Crystal record: ScPd2Ga7 (I4/mmm)

ScPd2Ga7 was built from ScPt2Ga7 (I4/mmm; itself a constructed crystal) by replacing Pt by Pd.

We optimised the atoms and lattice with plane-wave r2SCAN in VASP, keeping the symmetry. For comparison we relaxed it with the machine-learned potential SevenNet-0.

Computing times, on virtual CPUs of a shared Intel Xeon server
Method | k-points | One run
r2SCAN (VASP) | 8×8×8 | not given
r2SCAN (GPAW) | 8×8×8 | 23 min on 8 CPUs
SevenNet-0 | n/a | under 1 s on 1 CPU
One run is the wall time to compute the 10-atom cell from scratch, at fixed geometry with those k-points, plus any analysis of its bands, orbitals and charges, which differs between methods.

The density of states is a broadened average over interpolated bands, and can be 20% or more from the value at the Fermi level itself.

{"space_group": "I4/mmm (No. 139)", "abc_angstrom": [4.186, 4.186, 19.608], "angles": [90, 90, 90], "sites": [["Sc", "2a", 0, 0, 0], ["Ga", "2b", 0, 0, 0.5], ["Ga", "4d", 0, 0.5, 0.25], ["Ga", "8g", 0, 0.5, 0.1007], ["Pd", "4e", 0, 0, 0.1705]]}

At 0 K, SevenNet-0 finds no imaginary vibration in a supercell of 40 atoms.

Formation energy (eV/atom): r2SCAN gives −0.502, SevenNet-0 gives −0.492
Volume per atom (Å³): r2SCAN gives 17.18, SevenNet-0 gives 17.77
Bulk modulus (GPa): SevenNet-0 gives 82
Density of states at E_F (states/eV per atom): r2SCAN gives 0.26

It has no band gap in r2SCAN.